Relaxed structures from a DFT study of these cases:
- the reaction O-H* + Hf(NEtMe)4 → O-Hf(NEtMe)3* + HNEtMe (Hf(NEtMe)4 = tetrakis(ethylmethylamido)hafnium) at a full inhibitor layer of (dimethylamino)trimethylsilane (bound by SiMe3(NMe2) + H* → SiC3H9* + C2H7N; 2.5 per nm²), less one molecule per cell, on amorphous HfO2 with 6.7 OH per nm²
- the reaction Hf(NEtMe)4 → HfC12H32N4(H)* (in which the surface's O-H bond parts, with what it took from the surface in brackets; Hf(NEtMe)4 = tetrakis(ethylmethylamido)hafnium) at a full inhibitor layer of (dimethylamino)trimethylsilane (bound by SiMe3(NMe2) + H* → SiC3H9* + C2H7N; 2.5 per nm²), less one molecule per cell, on amorphous HfO2 with 6.7 OH per nm²
- tetrakis(ethylmethylamido)hafnium adsorbed on a full inhibitor layer of (dimethylamino)trimethylsilane (bound by SiMe3(NMe2) + H* → SiC3H9* + C2H7N; 2.5 per nm²), less one molecule per cell, on amorphous HfO2 with 6.7 OH per nm²
- the reaction O-[C3H9Si]* + Hf(NEtMe)4 → O-Hf(NEtMe)3* + [C3H9Si]NEtMe (Hf(NEtMe)4 = tetrakis(ethylmethylamido)hafnium) at a full inhibitor layer of (dimethylamino)trimethylsilane (bound by SiMe3(NMe2) + H* → SiC3H9* + C2H7N; 2.5 per nm²), less one molecule per cell, on amorphous HfO2 with 6.7 OH per nm²
- the reaction O-[C3H9Si]* + Hf(NEtMe)4 → O-Hf(NEtMe)3* + [C3H9Si]NEtMe (Hf(NEtMe)4 = tetrakis(ethylmethylamido)hafnium) at a full inhibitor layer of (dimethylamino)trimethylsilane (bound by SiMe3(NMe2) + H* → SiC3H9* + C2H7N; 2.5 per nm²) on amorphous HfO2 with 6.7 OH per nm²
- the reaction Hf(NEtMe)4 → HfC12H32N4(H)* (in which the surface's O-H bond parts, with what it took from the surface in brackets; Hf(NEtMe)4 = tetrakis(ethylmethylamido)hafnium) at a full inhibitor layer of (dimethylamino)trimethylsilane (bound by SiMe3(NMe2) + H* → SiC3H9* + C2H7N; 2.5 per nm²) on amorphous HfO2 with 6.7 OH per nm²
- the reaction O-H* + Hf(NEtMe)4 → O-Hf(NEtMe)3* + HNEtMe (Hf(NEtMe)4 = tetrakis(ethylmethylamido)hafnium) at a full inhibitor layer of (dimethylamino)trimethylsilane (bound by SiMe3(NMe2) + H* → SiC3H9* + C2H7N; 2.5 per nm²) on amorphous HfO2 with 6.7 OH per nm²
- tetrakis(ethylmethylamido)hafnium adsorbed on a full inhibitor layer of (dimethylamino)trimethylsilane (bound by SiMe3(NMe2) + H* → SiC3H9* + C2H7N; 2.5 per nm²) on amorphous HfO2 with 6.7 OH per nm²

They can include metastable forms and reference structures, such as a clean host or a free molecule. Learned potentials proposed many of the starting structures, and made any amorphous part.

A slab (C18H61Hf29N3O63Si3), relaxed in r2SCAN+rVV10 with the first 49 atoms held:
177
Lattice="11.0452 0 0 -0.3012 10.8186 0 0 0 35" pbc="T T F"
H 3.936 6.808 6
O 4.147 7.473 6.655
H 0.503 1.544 7.021
H 2.618 3.776 7.005
O 1.034 0.885 7.479
O 1.971 3.436 7.627
H 6.892 8.544 7.691
O 1.544 9.102 7.869
O 9.528 8.735 8.066
Hf 3.057 7.979 8.209
H 4.377 10.627 8.22
O 2.018 6.307 8.3
O 4.565 9.685 8.311
O 6.901 8.257 8.61
Hf -0.088 9.996 8.559
O 10.165 4.413 8.75
Hf 2.333 1.742 8.914
O 4.261 1.958 8.916
Hf 1.026 4.792 8.981
H 6.879 6.044 8.958
O 9.872 0.572 9.287
O 6.962 5.309 9.578
O 7.571 2.533 9.751
Hf 8.725 8.243 9.782
O 1.72 0.124 9.932
Hf 5.617 9.168 10.042
O 1.548 3.061 10.13
Hf 8.717 4.309 10.109
O 3.958 7.954 10.117
Hf 5.618 2.347 10.356
O 9.403 6.454 10.389
O 10.53 9.066 10.431
O 5.564 0.263 10.567
Hf 8.797 1.012 10.78
O 7.66 9.826 10.836
O 0.983 5.385 10.872
O 5.046 4.194 10.951
O 6.887 7.56 10.973
O 9.74 2.813 11.216
Hf 6.206 5.764 11.69
O 1.466 8.172 11.661
Hf 0.733 10.249 11.7
Hf -0.152 6.857 11.828
Hf 0.517 3.438 11.92
O 7.726 4.499 11.956
O 4.279 2.079 12.061
O 6.846 1.814 12.203
Hf 3.387 7.977 12.179
O 5.192 9.052 12.168
O 9.965 0.166 12.244
O 0.994 1.495 12.349
O 4.149 6.119 12.376
Hf 5.188 0.313 12.632
O 10.297 5.046 12.611
O 2.788 10.179 12.565
Hf 4.026 3.937 12.784
O 9.383 8.098 12.755
Hf 7.36 8.7 12.76
O 2.074 4.066 13.221
O 6.725 6.892 13.466
O 6.649 10.463 13.539
Hf 7.452 3.178 13.607
O 5.778 4.337 13.585
O 0.43 9.884 13.724
O 0.37 6.926 13.92
Hf 10.72 1.039 13.962
O -0.088 3.124 14.208
O 8.797 1.703 14.272
O 3.002 8.12 14.262
O 4.399 0.272 14.498
Hf 10.303 5.163 14.584
Hf 10.084 8.588 14.708
Hf 2.262 10.133 14.727
O 8.344 4.66 14.818
O 7.95 8.777 14.802
O 3.809 3.046 14.922
O 1.515 1.149 15.038
O 6.449 1.972 14.991
Hf 7.859 0.153 15.192
Hf 1.804 3.177 15.188
H 5.639 4.774 15.287
Hf 7.395 6.585 15.363
O 9.588 10.525 15.372
Hf 1.888 6.981 15.483
O 9.468 6.82 15.592
O 0.979 5.064 15.681
O 0.967 8.665 15.936
Hf 4.8 1.594 15.974
O 5.858 5.308 16.08
O 3.157 10.805 16.633
H 10.325 1.525 16.687
O 6.557 0.279 16.828
O 3.226 6.313 16.764
H 10.094 3.275 16.928
O 6.813 7.677 16.885
O 2.172 2.956 17.19
H 2.906 0.007 17.42
C 10.392 2.341 17.407
O 4.983 2.988 17.622
H 6.367 7.205 17.608
H 8.214 4.419 17.726
Hf 4.371 5.079 17.767
H 8.944 6.025 17.889
H 8.412 8.931 17.877
H 9.056 10.588 17.887
H 5.807 2.864 18.113
H 0.837 10.695 18.077
H 9.646 2.142 18.183
Si 1.031 2.39 18.235
C 8.563 5.165 18.448
C 8.358 9.9 18.375
Si 6.628 10.605 18.382
H 5.025 8.688 18.457
O 5.844 5.951 18.736
C 1.342 0.64 18.835
H 7.578 2.13 18.983
H 9.409 4.734 18.989
C 5.233 9.578 19.049
H 4.332 10.199 19.048
H 2.345 0.498 19.25
H 8.711 9.783 19.402
C 7.018 1.315 19.454
H 0.887 4.505 19.474
O 3.393 5.011 19.469
Si 7.202 5.675 19.625
H 0.647 0.443 19.658
H 6.03 1.681 19.735
C 0.821 3.453 19.746
H 7.272 8.098 19.946
H 5.419 9.283 20.082
H 10.881 3.263 20.182
H 7.534 1.091 20.393
H 3.983 2.335 20.484
H 1.559 3.225 20.52
C 7.7 7.254 20.484
H 8.783 7.385 20.49
H 6.006 3.712 20.59
H 0.116 6.032 20.564
H 7.734 3.609 20.915
C 6.89 4.297 20.852
H 3.865 7.884 21.19
Hf 3.141 5.158 21.407
C 3.816 2.121 21.544
H 7.346 7.293 21.514
H 3.061 1.324 21.594
C 0.102 6.211 21.642
H 6.715 4.701 21.847
H 9.107 5.489 21.845
H -0.195 7.266 21.773
H 4.75 1.715 21.96
H 5.379 8.199 22.035
C 4.395 7.718 22.135
N 3.403 3.325 22.234
H 10.346 4.27 22.178
N 1.433 6.018 22.189
C 10.086 5.324 22.292
N 4.519 6.297 22.407
H 3.838 8.263 22.911
H 6.439 6.364 23.256
H 1.703 1.423 23.38
H 0.922 3.01 23.43
H 9.993 5.535 23.359
C 5.427 5.992 23.496
C 3.066 3.106 23.634
H 5.508 4.903 23.574
C 1.474 6.456 23.579
H 0.988 7.437 23.694
C 1.728 2.407 23.853
H 2.505 6.556 23.915
H 3.872 2.534 24.121
H 3.039 4.078 24.143
H 0.969 5.763 24.267
H 4.922 7.638 24.841
H 1.533 2.267 24.919
C 5.044 6.553 24.866
H 4.116 6.115 25.235
H 5.831 6.328 25.589

A slab (C9H38Hf28O63Si3), relaxed in r2SCAN+rVV10 with the first 49 atoms held:
141
Lattice="11.0452 0 0 -0.3012 10.8186 0 0 0 30" pbc="T T F"
H 3.936 6.808 6
O 4.147 7.473 6.655
H 0.503 1.544 7.021
H 2.618 3.776 7.005
O 1.034 0.885 7.479
O 1.971 3.436 7.627
H 6.892 8.544 7.691
O 1.544 9.102 7.87
O 9.528 8.735 8.066
Hf 3.057 7.979 8.209
H 4.377 10.627 8.22
O 2.018 6.307 8.3
O 4.565 9.685 8.312
O 6.901 8.257 8.61
Hf -0.088 9.996 8.559
O 10.165 4.413 8.75
Hf 2.333 1.742 8.914
O 4.261 1.958 8.916
Hf 1.026 4.792 8.981
H 6.879 6.044 8.958
O 9.872 0.572 9.287
O 6.962 5.309 9.578
O 7.571 2.533 9.751
Hf 8.725 8.243 9.782
O 1.72 0.124 9.932
Hf 5.617 9.168 10.042
O 1.548 3.061 10.13
Hf 8.717 4.309 10.109
O 3.958 7.954 10.117
Hf 5.618 2.347 10.356
O 9.403 6.454 10.389
O 10.53 9.066 10.431
O 5.564 0.263 10.567
Hf 8.797 1.012 10.78
O 7.66 9.826 10.836
O 0.983 5.385 10.872
O 5.046 4.194 10.951
O 6.887 7.56 10.973
O 9.74 2.813 11.216
Hf 6.206 5.764 11.69
O 1.466 8.172 11.661
Hf 0.733 10.249 11.7
Hf -0.152 6.857 11.828
Hf 0.517 3.438 11.92
O 7.726 4.499 11.956
O 4.279 2.079 12.061
O 6.846 1.814 12.203
Hf 3.387 7.977 12.179
O 5.192 9.052 12.168
O 9.961 0.182 12.265
O 0.993 1.492 12.349
O 4.172 6.122 12.346
Hf 5.175 0.304 12.643
O 10.288 5.045 12.597
O 2.785 10.195 12.567
Hf 4.037 3.957 12.811
O 9.404 8.102 12.799
Hf 7.379 8.695 12.752
O 2.068 4.003 13.154
O 6.738 6.892 13.468
O 6.707 10.463 13.494
Hf 7.49 3.144 13.582
O 5.809 4.311 13.587
O 0.44 9.914 13.733
O 0.383 6.883 13.922
Hf 10.778 1.069 13.994
O -0.067 3.162 14.206
O 2.995 8.108 14.244
O 8.85 1.739 14.312
O 4.497 0.022 14.556
Hf 10.236 5.16 14.582
O 8.294 4.695 14.828
Hf 10.137 8.611 14.752
Hf 2.249 10.082 14.759
O 6.483 1.886 14.939
O 3.863 2.801 14.853
H 5.763 4.863 14.927
O 7.934 8.764 14.86
O 1.545 1.241 15.081
Hf 1.862 3.344 15.11
O 3.215 5.235 15.132
Hf 7.89 0.149 15.169
Hf 7.442 6.663 15.373
Hf 1.899 6.828 15.382
O 9.611 10.533 15.398
O 9.48 6.842 15.625
O 0.761 5.043 15.817
Hf 4.844 1.455 15.932
O 5.86 5.3 15.853
O 0.988 8.645 15.87
O 3.375 0.001 16.683
O 6.653 0.216 16.848
Hf 4.18 4.862 16.894
O 6.751 7.487 17.025
O 2.541 3.453 17.168
O 2.922 6.593 17.215
H -0.001 1.62 17.27
H 2.739 0.152 17.388
O 5.107 2.958 17.45
H 10.376 3.267 17.4
H 6.115 7.012 17.578
H 6.009 3.048 17.777
C 10.957 2.499 17.917
H 8.327 8.772 17.941
H 3.034 7.131 18.002
H 7.638 4.139 18.091
H 9.127 10.356 18.093
Si 6.687 10.583 18.425
Si 1.583 3.114 18.489
O 5.01 5.672 18.545
C 8.335 9.713 18.489
H 8.237 5.708 18.581
H 5.08 8.698 18.602
H 10.382 2.193 18.798
C 7.728 4.811 18.949
H 0.904 5.441 18.917
H 4.321 10.256 18.942
H 7.952 1.98 18.988
C 5.221 9.658 19.1
H 2.005 0.766 19.248
H 3.481 1.743 19.335
C 7.209 1.318 19.44
C 2.4 1.757 19.493
C 1.4 4.664 19.503
H 8.592 9.499 19.532
H 6.285 1.879 19.577
H 8.387 4.332 19.677
Si 6.101 5.349 19.728
H 2.371 5.049 19.828
H 6.952 7.643 20.115
H 5.325 9.486 20.173
H 7.576 1.058 20.438
H 4.869 3.268 20.354
H 0.802 4.474 20.398
H 2.228 1.904 20.562
C 6.496 6.869 20.733
C 5.356 4.085 20.889
H 5.605 7.287 21.207
H 4.593 4.57 21.504
H 7.206 6.612 21.525
H 6.098 3.652 21.564

A slab (C9H38Hf28O63Si3), relaxed in r2SCAN+rVV10 with the first 49 atoms held:
141
Lattice="11.0452 0 0 -0.3012 10.8186 0 0 0 30" pbc="T T F"
H 3.936 6.808 6
O 4.147 7.473 6.655
H 0.503 1.544 7.021
H 2.618 3.776 7.005
O 1.034 0.885 7.479
O 1.971 3.436 7.627
H 6.892 8.544 7.691
O 1.544 9.102 7.87
O 9.528 8.735 8.066
Hf 3.057 7.979 8.209
H 4.377 10.627 8.22
O 2.018 6.307 8.3
O 4.565 9.685 8.312
O 6.901 8.257 8.61
Hf -0.088 9.996 8.559
O 10.165 4.413 8.75
Hf 2.333 1.742 8.914
O 4.261 1.958 8.916
Hf 1.026 4.792 8.981
H 6.879 6.044 8.958
O 9.872 0.572 9.287
O 6.962 5.309 9.578
O 7.571 2.533 9.751
Hf 8.725 8.243 9.782
O 1.72 0.124 9.932
Hf 5.617 9.168 10.042
O 1.548 3.061 10.13
Hf 8.717 4.309 10.109
O 3.958 7.954 10.117
Hf 5.618 2.347 10.356
O 9.403 6.454 10.389
O 10.53 9.066 10.431
O 5.564 0.263 10.567
Hf 8.797 1.012 10.78
O 7.66 9.826 10.836
O 0.983 5.385 10.872
O 5.046 4.194 10.951
O 6.887 7.56 10.973
O 9.74 2.813 11.216
Hf 6.206 5.764 11.69
O 1.466 8.172 11.661
Hf 0.733 10.249 11.7
Hf -0.152 6.857 11.828
Hf 0.517 3.438 11.92
O 7.726 4.499 11.956
O 4.279 2.079 12.061
O 6.846 1.814 12.203
Hf 3.387 7.977 12.179
O 5.192 9.052 12.168
O 9.963 0.182 12.263
O 4.173 6.123 12.346
O 0.995 1.492 12.351
Hf 5.176 0.303 12.642
O 10.287 5.046 12.596
O 2.785 10.194 12.568
Hf 4.037 3.957 12.809
O 9.404 8.103 12.799
Hf 7.379 8.694 12.754
O 2.069 4.001 13.154
O 6.738 6.891 13.468
O 6.708 10.463 13.496
Hf 7.489 3.145 13.582
O 5.808 4.309 13.587
O 0.44 9.914 13.733
O 0.387 6.884 13.92
Hf 10.778 1.069 13.994
O -0.066 3.163 14.206
O 2.996 8.109 14.245
O 8.85 1.739 14.31
O 4.496 0.024 14.553
Hf 10.238 5.161 14.58
O 8.295 4.696 14.828
Hf 10.138 8.611 14.753
Hf 2.249 10.082 14.757
O 6.487 1.887 14.944
O 3.864 2.807 14.862
H 5.758 4.871 14.923
O 7.932 8.76 14.862
O 1.544 1.242 15.082
Hf 1.862 3.345 15.112
O 3.212 5.236 15.132
Hf 7.888 0.15 15.171
Hf 7.448 6.659 15.372
Hf 1.9 6.827 15.383
O 9.608 10.533 15.397
O 9.484 6.842 15.622
O 0.759 5.047 15.817
O 5.856 5.306 15.85
Hf 4.846 1.453 15.933
O 0.987 8.645 15.871
O 3.374 0.002 16.681
O 6.638 0.207 16.846
Hf 4.182 4.856 16.892
O 6.791 7.461 17.048
H -0.029 1.65 17.244
O 2.528 3.462 17.173
O 2.936 6.595 17.216
H 2.737 0.163 17.383
H 10.354 3.299 17.388
O 5.092 2.948 17.455
H 6.148 6.985 17.591
H 5.979 3.031 17.822
C 10.93 2.523 17.899
H 8.362 8.808 17.936
H 3.047 7.133 18.003
H 7.625 3.992 18.058
H 9.078 10.427 18.141
Si 6.626 10.532 18.419
Si 1.555 3.128 18.483
O 5.028 5.645 18.545
H 8.252 5.575 18.463
H 5.037 8.619 18.451
C 8.311 9.735 18.506
H 10.348 2.211 18.773
C 7.739 4.703 18.882
H 0.906 5.464 18.902
H 4.266 10.146 18.893
C 5.168 9.542 19.015
H 2.005 0.771 19.193
H 7.79 1.93 19.164
H 3.442 1.787 19.389
C 7.03 1.225 19.511
C 2.356 1.764 19.49
C 1.371 4.676 19.5
H 8.557 9.509 19.548
H 6.08 1.753 19.591
H 8.411 4.25 19.616
Si 6.151 5.31 19.695
H 2.34 5.044 19.85
H 7.071 7.589 19.982
H 5.268 9.299 20.075
H 4.85 3.302 20.418
H 0.744 4.497 20.378
H 7.311 0.923 20.525
H 2.119 1.87 20.55
C 6.646 6.835 20.646
C 5.405 4.101 20.912
H 5.803 7.279 21.181
H 7.409 6.57 21.385
H 6.159 3.641 21.553
H 4.701 4.633 21.558

A slab (C21H70Hf29N4O63Si3), relaxed in r2SCAN+rVV10 with the first 49 atoms held:
190
Lattice="11.0452 0 0 -0.3012 10.8186 0 0 0 35" pbc="T T F"
H 3.936 6.808 6
O 4.147 7.473 6.655
H 0.503 1.544 7.021
H 2.618 3.776 7.005
O 1.034 0.885 7.479
O 1.971 3.436 7.627
H 6.892 8.544 7.691
O 1.544 9.102 7.869
O 9.528 8.735 8.066
Hf 3.057 7.979 8.209
H 4.377 10.627 8.22
O 2.018 6.307 8.3
O 4.565 9.685 8.311
O 6.901 8.257 8.61
Hf -0.088 9.996 8.559
O 10.165 4.413 8.75
Hf 2.333 1.742 8.914
O 4.261 1.958 8.916
Hf 1.026 4.792 8.981
H 6.879 6.044 8.958
O 9.872 0.572 9.287
O 6.962 5.309 9.578
O 7.571 2.533 9.751
Hf 8.725 8.243 9.782
O 1.72 0.124 9.932
Hf 5.617 9.168 10.042
O 1.548 3.061 10.13
Hf 8.717 4.309 10.109
O 3.958 7.954 10.117
Hf 5.618 2.347 10.356
O 9.403 6.454 10.389
O 10.53 9.066 10.431
O 5.564 0.263 10.567
Hf 8.797 1.012 10.78
O 7.66 9.826 10.836
O 0.983 5.385 10.872
O 5.046 4.194 10.951
O 6.887 7.56 10.973
O 9.74 2.813 11.216
Hf 6.206 5.764 11.69
O 1.466 8.172 11.661
Hf 0.733 10.249 11.7
Hf -0.152 6.857 11.828
Hf 0.517 3.438 11.92
O 7.726 4.499 11.956
O 4.279 2.079 12.061
O 6.846 1.814 12.203
Hf 3.387 7.977 12.179
O 5.192 9.052 12.168
O 9.962 0.176 12.266
O 0.997 1.488 12.349
O 4.182 6.131 12.344
Hf 5.18 0.31 12.648
O 10.281 5.044 12.601
O 2.792 10.193 12.584
Hf 7.385 8.701 12.739
Hf 4.039 3.961 12.82
O 9.41 8.103 12.783
O 2.061 4.012 13.13
O 6.756 6.897 13.47
O 6.718 10.469 13.474
Hf 7.479 3.163 13.584
O 5.807 4.325 13.613
O 0.454 9.914 13.728
O 0.368 6.874 13.938
Hf 10.779 1.067 13.991
O -0.066 3.16 14.193
O 8.851 1.75 14.322
O 3.011 8.095 14.261
Hf 10.232 5.168 14.588
O 4.237 10.803 14.577
O 3.833 2.728 14.723
Hf 10.159 8.6 14.729
Hf 2.277 10.054 14.736
O 8.283 4.714 14.85
O 7.953 8.776 14.834
O 6.479 1.881 14.933
H 5.704 4.98 14.98
O 1.54 1.237 15.08
Hf 1.867 3.33 15.068
O 3.242 5.168 15.075
Hf 7.893 0.151 15.15
Hf 7.433 6.726 15.381
Hf 1.953 6.773 15.439
O 9.617 10.533 15.391
O 9.477 6.859 15.657
O 0.758 4.996 15.828
Hf 4.81 1.511 15.895
O 5.8 5.453 15.877
O 0.987 8.642 15.859
O 3.369 0.06 16.694
O 6.765 0.263 16.908
Hf 4.097 4.997 16.949
O 6.74 7.678 16.994
O 2.627 3.364 17.142
O 2.792 6.5 17.247
H 2.652 0.342 17.268
H 10.79 2.071 17.327
O 5.188 3.049 17.341
H 6.132 3.244 17.366
H 0.792 0.689 17.459
H 5.997 7.313 17.486
H 7.77 4.755 17.673
H -0.142 7.464 17.745
H 8.663 2.442 17.751
H 1.678 8.939 17.835
H 9.413 10.167 17.817
C 0.479 1.594 17.983
H 8.209 8.923 18.207
H 8.346 6.285 18.31
Si 7.489 0.323 18.391
Si 1.814 2.802 18.466
H 0.468 4.811 18.508
C 8.584 9.913 18.483
C 8.164 2.047 18.64
C 7.948 5.31 18.598
O 5.062 5.661 18.623
H 3.743 9.775 18.72
C -0.139 7.421 18.837
H 10.985 1.293 18.886
H 7.359 2.732 18.899
H 1.833 6.899 18.871
C 1.816 8.888 18.918
H 3.779 8.04 18.97
H 8.717 4.763 19.147
H 10.499 6.463 19.151
H 10.276 8.23 19.205
H 3.367 1.046 19.348
C 0.987 4.249 19.287
C 3.281 8.964 19.277
N 1.236 7.586 19.37
H 1.225 9.699 19.36
H 8.882 2.086 19.465
H 8.969 9.888 19.509
Si 6.366 5.572 19.583
C 2.993 2.016 19.681
C 6.332 0.009 19.816
H 5.462 0.667 19.795
H 3.857 2.664 19.845
H 1.729 4.902 19.754
H 5.69 9.796 19.845
H 0.267 3.945 20.051
H 7.298 7.839 20.078
H 3.452 9.125 20.346
H 5.975 3.219 20.354
H 2.491 1.87 20.642
C 6.569 7.179 20.553
H 5.625 7.726 20.584
H 6.876 0.21 20.746
C 6.119 4.188 20.835
H 0.396 0.302 21.097
H 9.308 6.684 21.129
H 9.337 4.933 21.281
H 5.229 4.383 21.438
H 6.97 4.097 21.518
H 1.61 10.294 21.457
H 6.883 7.007 21.587
Hf 0.933 7.552 21.586
H 2.825 5.697 21.74
C 9.569 5.867 21.81
H 4.337 6.567 21.771
H 9.071 10.196 21.843
C 0.592 10.466 21.827
N -0.13 9.213 21.982
N -0.072 5.914 22.185
H 8.975 8.493 22.243
C 3.43 6.384 22.358
C 9.546 9.403 22.44
H -0.06 3.843 22.462
N 2.691 7.634 22.528
H 8.894 5.944 22.672
H 4.412 8.84 22.693
H 0.989 0.199 22.771
H 1.418 4.662 22.931
C 0.331 4.748 22.954
C 3.451 8.667 23.197
H 2.897 9.606 23.199
H 4.201 4.697 23.477
C 3.795 5.692 23.667
C 9.437 9.744 23.922
H 4.555 6.258 24.207
H 3.663 8.412 24.242
H 8.39 9.861 24.209
H 9.951 10.676 24.162
H 2.922 5.594 24.315
C 10.909 4.78 24.405
H 9.821 4.815 24.477
H 9.875 8.947 24.526
H 0.204 3.89 24.938
H 0.265 5.661 24.91

A slab (C21H70Hf29N4O63Si3), relaxed in r2SCAN+rVV10 with the first 49 atoms held:
190
Lattice="11.0452 0 0 -0.3012 10.8186 0 0 0 35" pbc="T T F"
H 3.936 6.808 6
O 4.147 7.473 6.655
H 0.503 1.544 7.021
H 2.618 3.776 7.005
O 1.034 0.885 7.479
O 1.971 3.436 7.627
H 6.892 8.544 7.691
O 1.544 9.102 7.869
O 9.528 8.735 8.066
Hf 3.057 7.979 8.209
H 4.377 10.627 8.22
O 2.018 6.307 8.3
O 4.565 9.685 8.311
O 6.901 8.257 8.61
Hf -0.088 9.996 8.559
O 10.165 4.413 8.75
Hf 2.333 1.742 8.914
O 4.261 1.958 8.916
Hf 1.026 4.792 8.981
H 6.879 6.044 8.958
O 9.872 0.572 9.287
O 6.962 5.309 9.578
O 7.571 2.533 9.751
Hf 8.725 8.243 9.782
O 1.72 0.124 9.932
Hf 5.617 9.168 10.042
O 1.548 3.061 10.13
Hf 8.717 4.309 10.109
O 3.958 7.954 10.117
Hf 5.618 2.347 10.356
O 9.403 6.454 10.389
O 10.53 9.066 10.431
O 5.564 0.263 10.567
Hf 8.797 1.012 10.78
O 7.66 9.826 10.836
O 0.983 5.385 10.872
O 5.046 4.194 10.951
O 6.887 7.56 10.973
O 9.74 2.813 11.216
Hf 6.206 5.764 11.69
O 1.466 8.172 11.661
Hf 0.733 10.249 11.7
Hf -0.152 6.857 11.828
Hf 0.517 3.438 11.92
O 7.726 4.499 11.956
O 4.279 2.079 12.061
O 6.846 1.814 12.203
Hf 3.387 7.977 12.179
O 5.192 9.052 12.168
O 9.963 0.178 12.265
O 4.182 6.131 12.344
O 0.998 1.489 12.35
Hf 5.18 0.311 12.648
O 10.281 5.044 12.601
O 2.791 10.193 12.585
Hf 7.385 8.7 12.739
Hf 4.039 3.96 12.82
O 9.41 8.102 12.784
O 2.061 4.012 13.129
O 6.756 6.897 13.471
O 6.719 10.469 13.472
Hf 7.48 3.163 13.584
O 5.807 4.324 13.613
O 0.453 9.914 13.728
O 0.368 6.875 13.939
Hf 10.779 1.067 13.993
O -0.066 3.16 14.192
O 8.851 1.749 14.322
O 3.011 8.094 14.26
Hf 10.232 5.169 14.588
O 4.237 10.8 14.576
O 3.832 2.727 14.723
Hf 10.159 8.6 14.73
Hf 2.277 10.055 14.736
O 8.283 4.712 14.85
O 7.953 8.777 14.834
O 6.478 1.88 14.929
H 5.707 4.974 14.979
Hf 7.89 0.15 15.149
O 1.538 1.237 15.084
Hf 1.867 3.33 15.069
O 3.243 5.168 15.075
Hf 7.431 6.725 15.381
Hf 1.955 6.773 15.44
O 9.616 10.533 15.392
O 9.476 6.859 15.655
O 0.759 4.997 15.826
Hf 4.812 1.508 15.895
O 5.802 5.448 15.876
O 0.989 8.643 15.861
O 3.371 0.065 16.694
O 6.748 0.26 16.903
Hf 4.099 4.994 16.95
O 6.724 7.683 16.984
O 2.622 3.367 17.143
O 2.799 6.502 17.248
H 2.654 0.357 17.263
O 5.188 3.047 17.338
H 10.795 2.014 17.373
H 6.131 3.249 17.354
H 0.835 0.664 17.501
H 5.986 7.313 17.479
H 8.656 2.441 17.664
H 7.793 4.793 17.655
H -0.116 7.522 17.756
H 1.713 8.976 17.837
H 9.398 10.159 17.811
C 0.508 1.565 18.022
H 8.181 8.929 18.201
H 8.373 6.317 18.309
Si 7.485 0.343 18.378
Si 1.811 2.821 18.476
H 0.402 4.794 18.459
C 8.564 9.916 18.475
C 8.182 2.066 18.575
C 7.972 5.341 18.585
O 5.076 5.648 18.622
H 3.802 9.787 18.71
H 7.388 2.76 18.844
C -0.108 7.476 18.848
H -0.009 1.255 18.936
H 1.857 6.927 18.864
H 3.819 8.044 18.922
C 1.866 8.917 18.917
H 8.739 4.785 19.129
H 10.518 6.524 19.164
H 10.322 8.296 19.22
C 0.938 4.266 19.251
C 3.337 8.968 19.255
H 3.373 1.109 19.415
H 8.923 2.117 19.378
N 1.273 7.622 19.371
H 1.295 9.734 19.375
H 8.946 9.891 19.503
Si 6.388 5.583 19.573
C 3.014 2.099 19.707
H 1.66 4.955 19.699
C 6.35 0.074 19.829
H 5.474 0.723 19.801
H 3.887 2.749 19.806
H 5.72 9.859 19.908
H 0.229 3.964 20.025
H 7.261 7.877 20.041
H 6.018 3.228 20.345
H 3.524 9.1 20.325
C 6.562 7.199 20.535
H 5.601 7.716 20.579
H 6.911 0.317 20.739
H 2.542 2.01 20.691
C 6.192 4.192 20.826
H 0.708 0.406 21.164
H 9.358 6.928 21.184
H 9.253 5.178 21.263
H 7.078 4.092 21.46
H 5.339 4.382 21.481
H 1.842 10.266 21.514
H 6.9 7.043 21.564
Hf 0.99 7.603 21.59
H 2.751 5.68 21.674
H 4.321 6.437 21.703
C 9.566 6.066 21.827
H 9.315 10.46 21.77
C 0.837 10.51 21.88
N 0.009 9.317 21.987
N -0.067 5.993 22.173
H 9.045 8.77 22.158
H 10.862 3.912 22.335
C 3.411 6.31 22.298
C 9.687 9.625 22.385
N 2.765 7.606 22.5
H 8.916 6.161 22.705
H 4.554 8.711 22.657
H 1.267 0.207 22.84
H 1.346 4.612 22.835
C 0.265 4.763 22.872
C 3.599 8.571 23.183
H 3.096 9.536 23.236
H 4.048 4.543 23.38
C 3.733 5.566 23.591
C 9.543 9.976 23.862
H 10.433 0.038 24.127
H 4.547 6.056 24.128
H 8.5 10.192 24.101
H 2.862 5.534 24.249
H 3.826 8.264 24.21
C 10.852 4.738 24.327
H 9.767 4.806 24.408
H 9.876 9.143 24.483
H 0.117 3.808 24.809
H 0.244 5.574 24.877
